Relaxed structures from a DFT study of an O vacancy near the interface of amorphous Al2O3 on amorphous SiO2

They can include metastable forms and reference structures, such as a clean host or a free molecule. Learned potentials proposed many of the starting structures, and made any amorphous part.

A periodic cell (Al104O295Si70), relaxed in HSE06:
469
Lattice="11 11 0 -11 11 0 0 0 24.3453" pbc="T T T"
Al 2.371 8.464 0.004
Al -6.044 12.205 -0.001
Al 5.375 11.985 0.112
Al -8.255 13.66 0.098
Al 2.517 13.929 0.131
Al 2.423 19.45 0.068
O 2.941 6.3 0.214
O 2.955 17.374 0.229
Si 7.114 7.317 0.261
Si -3.869 7.398 0.274
Al -4.878 14.94 0.332
O 1.102 1.931 0.354
Si -2.073 5.145 0.427
O 4.173 8.709 0.374
O -6.779 8.828 0.37
O 1.053 12.974 0.372
Si -2.063 16.156 0.389
O 4.083 13.142 0.48
O -8.662 10.306 0.621
O 2.38 10.313 0.581
Al 6.035 15.808 0.593
Al -0.403 2.806 0.791
Al -10.168 11.231 0.78
Al 0.895 11.244 0.77
Al -0.482 13.827 0.859
O -3.27 15.274 1.092
O -1.473 1.536 1.193
O -3.316 4.347 1.166
O -4.928 6.53 1.201
O 6.119 6.512 1.212
Al -1.156 7.756 1.247
O 8.099 8.296 1.22
O -1.638 12.62 1.178
Al -1.156 18.763 1.214
O -2.91 8.283 1.28
O -1.382 6.017 1.65
Al 3.841 10.023 1.599
Al -7.194 10.128 1.614
O -1.429 17.031 1.638
O 1.841 8.006 1.653
O 5.146 11.2 1.733
O -6.012 11.438 1.703
O 1.919 19.014 1.717
O 2.809 3.392 1.781
O 2.67 14.679 1.769
Al 2.434 6.366 1.904
Al 2.423 17.337 1.946
O -5.464 14.889 2
O 5.47 15.069 2.066
Al 4.199 13.916 2.161
O -0.013 3.539 2.361
O -0.054 14.537 2.414
O -10.356 10.884 2.549
O 0.636 10.875 2.51
O -0.475 8.534 2.602
Al -2.491 12.254 2.593
Al 8.548 12.257 2.553
O -0.454 19.522 2.584
O -3.554 10.842 2.715
Al 5.502 6.773 2.831
Al -3.593 9.099 2.843
Al 7.436 9.078 2.791
O 7.522 10.831 2.758
Al -5.545 6.76 2.936
Al 1.26 9.195 2.863
Al -6.837 14.41 2.877
Al -3.811 15.113 2.937
O 1.224 16.53 2.932
Al 1.272 20.195 2.879
Al -3.841 4.091 3
Al -0.635 5.105 2.999
O 1.338 5.464 2.977
O -5.18 8.443 2.991
O 5.832 8.464 3.005
Al -0.647 16.152 2.979
Al 1.588 3.602 3.095
O 3.743 6.435 3.134
O 7.125 13.256 3.103
O -7.912 9.9 3.196
O 3.073 9.862 3.165
Al -5.096 11.921 3.236
O -3.859 13.271 3.16
Al 1.55 14.684 3.188
O 3.714 17.423 3.202
Al 5.959 11.85 3.251
O 4.437 12.981 3.628
O -2.2 4.365 3.683
O -2.215 15.403 3.665
O -4.614 5.58 3.93
Al 0.344 11.875 3.936
O -6.481 13.021 3.868
O 1.675 12.997 3.905
O -4.695 16.522 3.888
Al 0.337 0.872 3.967
O 1.658 2.037 4.039
O -1.381 12.322 3.973
O 9.625 12.362 3.972
O -2.591 8.397 4.086
O -2.582 19.394 4.066
O 3.06 4.036 4.219
O -0.77 6.249 4.31
Al -0.79 7.984 4.329
O -0.795 17.259 4.325
Al -0.79 18.986 4.318
O 2.781 15.062 4.441
O 0.994 8.542 4.499
O 0.989 19.554 4.52
O -5.425 10.809 4.65
Al 3.04 5.78 4.705
Al -7.097 10.238 4.703
Al 3.88 10.274 4.671
O 5.56 10.835 4.675
Al 3.053 16.743 4.786
Al 3.175 13.331 4.987
Al -7.815 13.225 5.092
Al -1.827 5.173 5.338
Al -1.861 16.178 5.321
Al -1.599 2.385 5.399
O -0.165 3.381 5.407
Al -1.593 13.364 5.398
O -0.137 14.315 5.407
O -10.747 10.88 5.479
O 0.266 10.882 5.457
O -7.422 8.758 5.625
O 3.567 8.792 5.608
O 3.007 11.519 5.594
O -7.988 11.464 5.657
Al -4.796 16.917 5.714
O 4.375 5.71 5.803
Al -4.753 5.917 5.76
Al -3.096 8.204 5.795
Al 7.887 8.195 5.763
O 4.427 16.704 5.828
O -3.022 17.365 5.93
O -2.97 6.377 5.974
Al 1.882 8.321 5.957
O -2.636 14.633 6.037
Al 1.884 19.305 5.971
O -2.633 3.651 6.058
O 1.984 6.565 6.07
O -3.014 10.028 6.104
O 7.975 10.025 6.095
O 2.002 17.567 6.123
O -4.867 7.703 6.181
O 6.105 7.706 6.156
O -1.146 8.333 6.176
Al -4.491 11.016 6.208
Al 6.51 11.021 6.22
O -1.17 19.321 6.18
Al -1.297 10.427 6.431
Al 9.684 10.425 6.434
Al -9.414 11.111 6.625
Al 1.611 11.139 6.587
O -4.451 12.645 6.626
O 6.578 12.654 6.615
O -0.693 5.492 6.739
O -1.496 12.227 6.725
O 9.506 12.239 6.721
O -7.536 13.994 6.686
O 3.534 13.954 6.691
O -0.721 16.472 6.725
Al -6.254 8.486 6.903
Al 4.739 8.513 6.882
Al -0.05 3.927 7.042
Al -0.031 14.922 7.019
O -4.928 15.575 6.98
O 6.108 15.584 7.026
Al -3.902 14.16 7.131
O -5.399 9.976 7.242
Al 7.117 14.159 7.16
Al 4.32 4.565 7.261
O 1.7 9.498 7.345
O 5.603 9.985 7.253
Al 4.347 15.541 7.269
O -9.309 9.476 7.365
Al -1.183 6.921 7.614
Al -1.176 17.913 7.611
O 1.264 1.449 7.705
O 1.516 4.233 7.695
O 1.275 12.443 7.7
O 1.539 15.22 7.679
Al 1.819 5.945 7.801
Al 1.841 16.928 7.843
O -0.882 10.477 8.173
O 10.105 10.483 8.174
Al 2.515 13.802 8.245
Al -0.501 1.307 8.327
Al 2.491 2.82 8.27
O 3.512 5.872 8.321
Al -0.489 12.307 8.32
O 3.544 16.865 8.329
O -0.892 3.1 8.379
O -0.883 14.1 8.364
O 0.472 6.972 8.45
O -2.246 8.12 8.503
O -6.995 8.741 8.527
O 3.999 8.737 8.513
O 0.465 17.945 8.458
O -2.234 19.114 8.517
O -2.297 16.697 8.735
O -2.283 5.7 8.752
O -3.657 14.308 8.935
Al -8.562 9.366 9.025
Al 2.436 9.373 9.014
Al -5.297 9.609 8.991
Al 5.701 9.597 8.996
O 7.36 14.298 8.961
O -6.767 14.617 8.96
O 4.256 14.617 8.978
Al -2.078 9.716 9.209
Al 8.921 9.708 9.217
Al -2.028 4.052 9.349
O -3.69 10.392 9.314
O 7.309 10.382 9.319
Al -2.033 15.047 9.323
Al -3.256 7.002 9.407
Al -3.254 17.998 9.407
O -4.777 7.918 9.617
O 6.22 7.91 9.619
O -5.957 11.112 9.711
O 5.042 11.095 9.722
Al -5.183 14.649 9.819
Al 5.833 14.648 9.837
O 1.938 13.71 9.939
O 1.916 2.718 9.953
O -8.583 10.85 9.965
O 2.422 10.844 9.973
Al 3.694 5.333 10.125
Al 3.722 16.323 10.119
O -0.178 1.023 10.168
O 1.745 5.442 10.187
Al 0.682 6.872 10.233
O -0.173 12.026 10.163
O 1.761 16.436 10.163
Al 0.679 17.858 10.238
O 1.896 8.201 10.305
O 1.895 19.191 10.302
O -5.404 16.286 10.377
O 5.621 16.289 10.387
Al -4.344 11.643 10.507
Al 6.653 11.631 10.513
O -1.489 9.865 10.816
O 9.513 9.861 10.823
Al -9.436 12.225 10.819
Al 1.572 12.225 10.812
O -1.223 4.154 10.89
O -2.718 12.216 10.911
O 8.279 12.211 10.907
O -1.246 15.148 10.874
O -3.22 6.744 11.135
O 3.997 6.859 11.117
Al -6.986 10.823 11.107
Al 4.014 10.813 11.12
O -5.092 13.41 11.094
O 5.911 13.4 11.104
O -3.224 17.731 11.135
O 4.006 17.854 11.113
Al -5.14 6.967 11.214
Al 5.853 6.959 11.212
O -0.682 7.244 11.174
Si -1.357 11.409 11.186
Si 9.637 11.405 11.191
O -0.684 18.239 11.177
Al 1.507 3.95 11.29
Al 1.533 14.944 11.275
Si 2.925 7.967 11.623
Si 2.935 18.965 11.611
O 3.312 4.145 11.684
O 3.332 15.142 11.681
O -7.309 9.307 11.854
O 3.682 9.305 11.881
O -5.211 10.927 11.934
O 5.795 10.916 11.944
Si -1.945 7.069 12.141
O 3.063 11.948 12.089
O -7.944 11.951 12.079
Si -1.948 18.056 12.142
O 0.924 2.352 12.195
O -3.413 3.974 12.223
O 0.938 13.355 12.185
O -3.419 14.977 12.237
Si -1.833 4.284 12.384
Si -1.837 15.273 12.374
O 0.899 4.936 12.626
Si -4.579 13.962 12.592
Si 6.435 13.953 12.596
O 0.918 15.945 12.598
O -0.816 11.608 12.695
O 10.167 11.61 12.702
O 1.989 7.359 12.768
O -4.982 7.764 12.776
O 6.013 7.755 12.775
O 2.005 18.365 12.764
O -1.745 5.745 13.041
O -1.737 16.732 13.037
O -2.418 8.238 13.145
O -2.423 19.222 13.15
Si -0.238 1.992 13.307
Si 3.697 4.023 13.278
Si -0.221 12.99 13.301
O -5.699 14.869 13.325
O 5.315 14.859 13.332
Si 3.712 15.021 13.277
O -1.286 3.184 13.398
O -1.274 14.178 13.387
Si -4.92 11.245 13.493
Si 6.094 11.239 13.5
O -4.165 12.692 13.505
O 6.859 12.683 13.504
Si 1.637 5.975 13.578
Si 1.651 16.976 13.562
Si -7.773 12.094 13.711
Si 3.243 12.098 13.719
Si -3.918 8.414 13.786
Si 7.076 8.399 13.789
O 3.069 5.303 14.048
O -7.887 13.681 13.995
O 3.12 13.685 13.999
O 3.08 16.304 14.039
O -4.102 10.02 14.095
O 6.901 10.007 14.102
O -6.358 11.485 14.185
O 4.661 11.498 14.194
O -8.876 11.217 14.481
O 2.155 11.219 14.508
O 0.121 1.724 14.846
O 0.688 6.416 14.788
O 0.146 12.719 14.84
O 0.698 17.419 14.764
O -3.988 7.748 15.255
O 6.999 7.725 15.256
Si 1.052 11.639 15.617
Si -9.944 11.667 15.615
Si -0.017 6.537 16.217
O 0.256 10.366 16.161
Si 0.02 17.549 16.204
O 0.264 21.426 16.228
O -1.194 5.446 16.448
O -1.172 16.474 16.439
O -0.602 19.027 16.441
O -0.659 8.006 16.454
Si -4.136 7.869 16.85
O -9.17 12.426 16.784
Si 6.85 7.848 16.851
O 1.762 12.335 16.863
O 1.134 6.324 17.315
O -5.605 7.343 17.275
O 5.399 7.278 17.284
Si -0.291 9.341 17.282
O -3.872 9.441 17.299
O 7.07 9.426 17.291
O 1.182 17.286 17.28
Si -0.311 20.363 17.299
O -3.215 6.733 17.536
O -3.189 17.752 17.549
O -2.793 12.213 17.61
O 8.144 12.191 17.619
Si -2.186 5.517 17.737
O 1.726 14.756 17.723
Si -2.132 16.561 17.748
O 1.653 3.806 17.765
O -2.851 4.018 17.907
O -7.825 8.312 17.936
O -2.769 15.05 17.946
O 3.257 8.376 18.004
Si 1.849 2.267 18.137
O -1.526 9.994 18.075
O 9.413 9.97 18.059
Si -3.004 10.612 18.074
Si 7.933 10.592 18.077
Si 1.823 13.227 18.181
Si 1.831 5.303 18.327
O 3.393 5.729 18.34
Si -6.778 7.139 18.331
Si 1.884 16.257 18.282
O 3.443 16.705 18.329
Si 4.234 7.127 18.357
O 0.741 8.974 18.456
O 0.698 20.004 18.495
Si 7.985 13.54 18.581
Si -2.977 13.558 18.572
O -7.713 13.055 18.85
O 3.239 12.969 18.913
O -1.312 6.033 19.002
Si -8.793 9.022 19.004
O -1.221 17.128 18.972
Si 2.209 8.964 19.075
O 0.741 1.685 19.189
O -8.354 10.545 19.168
O -4.484 13.313 19.158
O 6.5 13.298 19.22
O 0.69 12.743 19.261
O 2.57 10.474 19.434
O -3.708 10.806 19.535
O 7.209 10.772 19.53
O 1.114 16.264 19.715
O -1.958 2.51 19.832
O 1.076 5.346 19.768
O 4.757 7.243 19.904
O -6.266 7.331 19.872
Si -7.677 11.806 19.879
O -1.992 13.487 19.881
Si 3.262 11.788 20.02
Si -4.677 11.99 20.091
O -6.17 11.427 20.175
Si 6.295 11.972 20.151
Si -0.391 5.808 20.31
O 4.783 11.463 20.309
Si -0.32 16.795 20.278
O 2.348 8.009 20.381
O 2.379 19.205 20.39
Si 0.797 1.401 20.802
Si 0.712 12.465 20.875
O -1.326 15.795 21.048
O -1.267 4.747 21.149
Si 3.688 7.447 21.115
Si -7.292 7.613 21.105
Si -1.402 3.167 21.22
O -8.618 12.198 21.159
Si -1.476 14.235 21.235
O -0.048 0.144 21.326
O -0.178 7.006 21.339
O 2.292 12.26 21.263
O -0.193 11.242 21.403
O 0.05 17.851 21.404
O 0.105 2.656 21.529
O -4.403 12.415 21.599
O 6.651 12.361 21.645
O 0.015 13.72 21.612
O 3.46 6.119 21.988
O 3.443 17.28 21.967
O 4.241 8.601 22.106
O -6.645 8.739 22.073
O -1.036 19.967 22.128
O -1.224 9.107 22.235
O -2.384 2.798 22.442
O -2.539 13.985 22.437
Si -0.105 7.977 22.618
Si 10.101 10.502 22.562
Si 0.069 18.887 22.632
Si -1.038 10.642 22.667
O 8.654 11.186 22.738
Si 7.732 12.498 22.814
Si -3.425 12.692 22.815
O 1.42 8.422 22.933
O -2.455 11.412 22.942
O 1.578 19.382 22.935
O 2.533 15.116 23.263
Si 3.484 16.405 23.323
O 2.562 3.994 23.363
Si 3.522 5.269 23.377
Si 5.075 9.098 23.37
Si -5.87 9.227 23.378
O 5.178 10.672 23.384
O -5.638 10.784 23.433
O -4.519 8.34 23.528
O 6.453 8.278 23.507
O -5.951 15.778 23.646
O 5.006 15.914 23.605
O -3.001 6.206 23.912
O -2.905 17.241 23.857
O -0.591 7.391 24.04
O -4.473 13.198 24.046
O -0.192 21.498 23.993
O -0.246 10.593 24.051
O -0.425 18.377 24.078
O -0.98 4.169 24.211
O 6.898 12.729 24.175
O -0.93 15.188 24.209
